Relaxed point defects in MnMoO4 (C2/m)

Each is one defect in a periodic cell, named by the atoms that it adds and removes. Nearby atoms may have rearranged, and its site needn't be the most stable one. Unless it was free, the lattice is the bulk crystal's, which may come from another functional.

One Mo vacancy (Mn16Mo15O64, net moment 2 μB), relaxed in r2SCAN:
95
Lattice="0 -9.4749 0 10.4757 0 -0.0346 -14.5291 0 13.7266" pbc="T T T"
Mn 0.061 -6.506 0.027
Mn 0.092 -3.038 0.034
Mn 5.276 -1.767 -0.01
O 1.325 -1.395 0.009
O 6.742 -6.236 0.233
O 1.473 -4.84 0.151
O 6.595 -3.35 0.242
O 6.694 -9.46 0.258
O 1.482 -7.993 0.291
Mo 2.249 -0.046 0.625
Mo 7.544 -4.749 0.683
O 0.121 -3.227 1.759
O 5.074 -7.943 2.131
O 5.088 -1.375 2.071
O -0.179 -6.282 2.154
O 7.735 -4.775 2.425
O 2.434 -0.197 2.382
Mn 6.56 -9.41 2.483
Mn 1.335 -4.542 2.484
O -2.582 -1.481 2.632
O -2.328 -8.159 2.727
O 3.018 -5.975 2.696
O 3.041 -3.288 2.654
Mo -1 -7.24 3.432
Mo 4.29 -6.921 3.415
Mo 4.219 -2.264 3.408
O -1.601 -1.378 3.375
O 0.206 -8.352 4.096
O 5.56 -5.952 4.119
O 5.429 -3.266 4.147
Mn 1.978 -9.304 4.359
O 0.815 -4.705 4.434
Mn -3.333 -4.521 4.377
O -4.458 -0.198 4.494
O 3.501 -7.896 4.729
O 3.321 -1.399 4.749
O -1.707 -6.262 4.756
O -2.137 -3.227 5.099
Mo 0.968 -4.761 6.174
Mo -4.237 -0.02 6.242
O -3.495 -7.947 6.536
O 1.794 -9.44 6.554
O 1.708 -6.296 6.576
O -3.454 -4.832 6.709
O 1.958 -3.408 6.676
Mn -2.039 -6.499 6.843
Mn -2.069 -3.021 6.83
Mn -7.264 -7.699 6.912
Mn -7.266 -1.76 6.873
O -3.272 -1.339 6.863
O -0.796 -8.169 7.027
O -0.562 -1.591 6.963
O -6.043 -6.066 7.13
O -0.643 -4.7 7.091
O -5.77 -3.166 7.093
O -5.849 -0.01 7.127
Mo 0.178 -0.08 7.442
Mo -5.054 -4.691 7.568
O -2.22 -3.277 8.887
O -7.42 -8.04 8.996
O -2.173 -6.221 8.969
O -7.43 -1.452 8.978
O 0.399 -0.081 9.191
O -4.814 -4.674 9.317
Mn -0.585 -4.736 9.281
Mn -5.828 -0.022 9.364
O -4.246 -8.13 9.501
O -9.484 -6.114 9.542
O -9.5 -3.36 9.569
O -4.278 -1.409 9.628
Mo -8.254 -7.1 10.296
Mo -3.019 -7.147 10.271
Mo -8.259 -2.374 10.297
Mo -3.017 -2.412 10.281
O -1.755 -1.42 10.948
O -1.79 -8.14 11.023
O -7.018 -6.119 11.046
O -7.024 -3.363 11.037
Mn -10.682 -0.021 11.222
O -11.698 -4.712 11.272
Mn -5.451 -4.738 11.276
O -6.443 -0.025 11.347
O -9.096 -8.041 11.589
O -3.867 -6.235 11.58
O -9.079 -1.446 11.617
O -3.81 -3.294 11.664
Mo -11.453 -4.738 13.021
Mo -6.217 -0.065 13.095
O -10.511 -6.145 13.456
O -5.384 -4.718 13.471
O -10.684 -3.237 13.489
O -5.437 -1.567 13.524
O -10.667 -0.017 13.473
O -5.275 -8.143 13.552
Mn -9.225 -7.724 13.699
